Relaxed structures from a DFT study of the aqueous cleavage of the Ta-O bond of TaO(OH)2-OTaO(OH)2 (a cluster model of Ta2O5) by acid hydrolysis with H3O⁺; 1 further explicit water, hydrolysis

They can include metastable forms and fragments. Learned potentials proposed many of the starting structures.

The reactants' complex (9 H, 9 O and 2 Ta atoms, charge +1, singlet), relaxed in B3LYP-D4 in a continuum of water:
20
pbc="F F F"
O 2.335 -2.146 0.316
Ta 1.745 -0.39 0.477
O 1.732 -0.303 2.4
O 3.223 0.407 -0.455
O 0.082 -0.513 -0.378
Ta -1.826 -0.127 -0.801
O -2.364 -1.66 0.233
O -1.414 1.591 0.08
O -1.465 -0.398 -2.673
O 1.079 1.696 0.72
O -3.603 0.419 -1.11
H 2.058 -1.054 2.922
H 3.233 1.342 -0.715
H -2.095 2.277 0.151
H -0.599 -0.728 -2.961
H 0.089 1.818 0.559
H 1.341 2.215 1.497
H -1.691 -2.263 0.588
H -4.44 0.895 -1.155
H 2.579 -3.078 0.305

The products' complex (9 H, 9 O and 2 Ta atoms, charge +1, singlet), relaxed in B3LYP-D4 in a continuum of water:
20
pbc="F F F"
O -1.117 3.034 -1.349
Ta 0.034 1.591 -0.885
O 0.432 1.662 0.953
O 1.682 2.351 -1.535
O 0.208 0.038 -1.934
Ta 0.424 -2.129 1.068
O 1.251 -2.127 -0.679
O 1.151 -0.677 2.118
O -1.469 -1.815 0.819
O -1.903 0.6 -0.291
O 0.691 -3.661 1.866
H 0.745 0.873 1.472
H 2.041 3.19 -1.207
H 1.579 -0.768 2.985
H -1.833 -0.307 0.114
H -2.478 1.121 0.294
H -2.183 -2.415 1.085
H 1.708 -2.88 -1.088
H 0.623 -0.805 -1.608
H -1.585 3.124 -2.196
